Orthorhombic BaRaSe2 from first principles

This crystal was modelled from RaTe (Fm-3m; itself a constructed crystal) by replacing Te by Se, then making a 2 + 2 superlattice of Ra and Ba (110) planes.

How was it computed?
r2SCAN: meta-GGA DFT (our DFT code), gave the structure
HSE06: hybrid DFT (our DFT code), at the r2SCAN geometry
PBEsol: plane-wave DFT (our DFT code), relaxed for itself
GAM: plane-wave DFT (VASP), relaxed for itself

Computing times, on virtual CPUs of a shared AMD EPYC server
Method | k-points | One run
r2SCAN (our DFT code) | 5×4×3 | 65 s on 1 CPU
PBEsol (our DFT code) | 5×4×3 | 47 s on 1 CPU
GAM (VASP) | 5×4×3 | not given
HSE06 (our DFT code) | 3×2×2 | 61 s on 2 CPUs
One run is the wall time to compute the 8-atom cell from scratch, at fixed geometry with those k-points, plus any analysis of its bands, orbitals and charges, which differs between methods.

Spin-orbit coupling is left out of the properties listed below, though the crystal holds Ra. GAM is a nonseparable gradient functional of the Minnesota family, made for molecules, including those with transition metals. GAM typically makes a semiconductor's gap 0.7 eV too narrow.

What does the calculation predict?
Band gap (eV): r2SCAN gives 2.50, HSE06 gives 2.93, PBEsol gives 1.95, GAM gives 2.22
Formation energy (eV/atom): r2SCAN gives −2.315, PBEsol gives −1.989, GAM gives −1.703
Volume per atom (Å³): r2SCAN gives 38.42, PBEsol gives 36.75, GAM gives 40.43
Mean static permittivity: r2SCAN gives 12.5, PBEsol gives 14.0, GAM gives 15.3
Bulk modulus (GPa): PBEsol gives 39
Harmonic-mean hole mass (m_e): r2SCAN gives 0.53, PBEsol gives 0.45, GAM gives 0.52

In r2SCAN the gap is direct in this ordered cell; the valence edge is mainly Se p; the conduction edge is mainly Ra d and Ba d.

What is known of its stability?
At 0 K, r2SCAN finds no imaginary vibration at the zone centre.

Where are the atoms?
The crystal is orthorhombic (Pmmn). Its primitive cell in fractional coordinates:
a, b, c = 4.767, 6.754, 9.548 Å; α, β, γ = 90°, 90°, 90°
Se 0 0.5 0.0058
Se 0 0.5 0.4937
Se 0.5 0 0.2442
Se 0.5 0 0.7563
Ba 0 0 0.0021
Ba 0.5 0.5 0.2479
Ra 0 0 0.4983
Ra 0.5 0.5 0.7517

Ba has 6 Se at 3.32 to 3.38 Å; Ra has 6 Se at 3.38 to 3.43 Å.